Relaxed surfaces of GePt2 (I4/mmm)

Miller indices refer to the conventional cell with roughly a = 4.1 Å, c = 6.2 Å. A slab's termination, or an adsorbate's site, needn't be the most stable one. Unless it was free, the lattice is the bulk crystal's, which may come from another functional.

A (001) slab (10 Ge and 20 Pt atoms), relaxed in r2SCAN:
30
Lattice="5.6159 0 0 0 5.6159 0 0 0 30.0197" pbc="T T F"
Ge 0 0 7.36
Pt 1.444 1.443 8.732
Pt 4.172 1.443 8.732
Pt 1.444 4.173 8.732
Pt 4.172 4.173 8.732
Ge 2.808 0 10.247
Ge 0 2.808 10.248
Pt 1.403 1.404 11.861
Pt 4.213 1.404 11.861
Pt 1.403 4.212 11.861
Pt 4.213 4.212 11.861
Ge 0 0 13.432
Ge 2.808 2.808 13.427
Pt 1.406 1.404 15.01
Pt 4.21 1.404 15.01
Pt 1.406 4.212 15.01
Pt 4.21 4.212 15.01
Ge 2.808 0 16.593
Ge 0 2.808 16.588
Pt 1.403 1.404 18.158
Pt 4.213 1.404 18.158
Pt 1.403 4.212 18.158
Pt 4.213 4.212 18.158
Ge 0 0 19.772
Ge 2.808 2.808 19.772
Pt 1.444 1.365 21.288
Pt 4.172 1.365 21.288
Pt 1.444 4.251 21.288
Pt 4.172 4.251 21.288
Ge 0 2.808 22.659

A (001) slab (10 Ge and 20 Pt atoms), relaxed in r2SCAN with the first 12 atoms held:
30
Lattice="5.6159 0 0 0 5.6159 0 0 0 28.4397" pbc="T T F"
Ge 0 0 11.85
Ge 2.808 2.808 11.85
Pt 1.404 1.404 13.43
Pt 4.212 1.404 13.43
Pt 1.404 4.212 13.43
Pt 4.212 4.212 13.43
Ge 2.808 0 15.01
Ge 0 2.808 15.01
Pt 1.404 1.404 16.59
Pt 4.212 1.404 16.59
Pt 1.404 4.212 16.59
Pt 4.212 4.212 16.59
Pt 4.621 0.995 7.273
Pt 1.813 1.813 7.273
Pt 3.803 3.803 7.273
Pt 0.995 4.621 7.273
Ge 2.808 0 8.643
Ge 0 2.808 8.643
Pt 1.411 1.411 10.297
Pt 4.219 1.397 10.297
Pt 1.397 4.219 10.297
Pt 4.205 4.205 10.297
Ge 0 0 18.184
Ge 2.808 2.808 18.184
Pt 1.404 1.404 19.769
Pt 4.211 1.404 19.769
Pt 1.404 4.211 19.769
Pt 4.212 4.212 19.769
Ge 2.808 0 21.311
Ge 0 2.808 21.311

A (114) slab (10 Ge and 20 Pt atoms), relaxed in r2SCAN:
30
Lattice="5.6159 0 0 2.808 6.4439 0 0 0 27.9896" pbc="T T F"
Ge 3.042 5.579 7.811
Pt 4.292 0.872 8.448
Pt 1.558 1.088 8.506
Pt 3.201 3.303 8.542
Ge 5.617 2.942 8.986
Pt 6.93 4.919 9.73
Pt 4.198 5.247 10.146
Ge 2.99 0.625 10.575
Pt 1.428 2.582 11.146
Pt 4.234 2.7 11.237
Ge 2.648 4.658 11.953
Pt 1.432 0.216 12.655
Pt 4.229 0.252 12.703
Ge 5.693 2.255 13.233
Pt 4.206 4.164 13.918
Pt 7.026 4.236 14.071
Ge 5.539 6.145 14.757
Pt 1.376 1.74 15.334
Pt 4.195 1.704 15.287
Ge 2.967 3.742 16.037
Pt 6.998 5.7 16.752
Pt 4.188 5.818 16.844
Ge 5.434 1.331 17.415
Pt 1.418 3.153 17.843
Pt 4.301 3.481 18.259
Ge 5.615 5.457 19.004
Pt 2.415 5.096 19.448
Pt 1.25 0.868 19.484
Pt 4.132 1.084 19.542
Ge 2.574 2.821 20.178

A (101) slab (5 Ge and 10 Pt atoms), relaxed in r2SCAN:
15
Lattice="3.9711 0 0 -1.9855 3.732 0 0 0 29.3508" pbc="T T F"
Pt 0 0.795 7.553
Ge 1.986 2.108 7.759
Pt 0 3.244 8.884
Pt 1.986 1.941 10.426
Ge 0 3.23 11.345
Pt 0 0.822 12.129
Pt 0 3.513 13.836
Ge 0 1.126 14.675
Pt 1.986 2.47 15.515
Pt 0 1.429 17.222
Ge 1.986 2.753 18.005
Pt 1.986 0.311 18.925
Pt 1.986 2.739 20.466
Ge 1.986 0.143 21.592
Pt 0 1.456 21.798

A (111) slab (10 Ge and 20 Pt atoms), relaxed in r2SCAN:
30
Lattice="5.6159 0 0 -2.808 6.9156 0 0 0 27.0504" pbc="T T F"
Ge 3.021 3.227 7.833
Pt 3.268 5.752 8.246
Pt 4.346 1.137 8.394
Pt 1.535 1.38 8.466
Ge 0.061 6.09 8.736
Pt 1.418 4.072 9.614
Pt -1.284 3.843 9.831
Ge 0.09 1.832 10.362
Pt -1.374 6.624 10.886
Pt 1.435 6.658 10.9
Ge 2.821 4.649 11.644
Pt 4.251 2.6 12.274
Pt 1.431 2.68 12.269
Ge 2.795 0.6 12.799
Pt -1.392 5.495 13.531
Pt 1.392 5.523 13.519
Ge 0.013 3.503 14.251
Pt 1.377 1.423 14.782
Pt 4.173 1.503 14.776
Ge 2.794 6.369 15.406
Pt -1.435 4.36 16.15
Pt 1.374 4.395 16.164
Ge 2.718 2.271 16.689
Pt 4.092 0.26 17.219
Pt 1.39 0.03 17.436
Ge -0.061 4.928 18.314
Pt 1.273 2.723 18.585
Pt 4.078 2.965 18.656
Pt 2.348 5.266 18.804
Ge -0.213 0.875 19.218
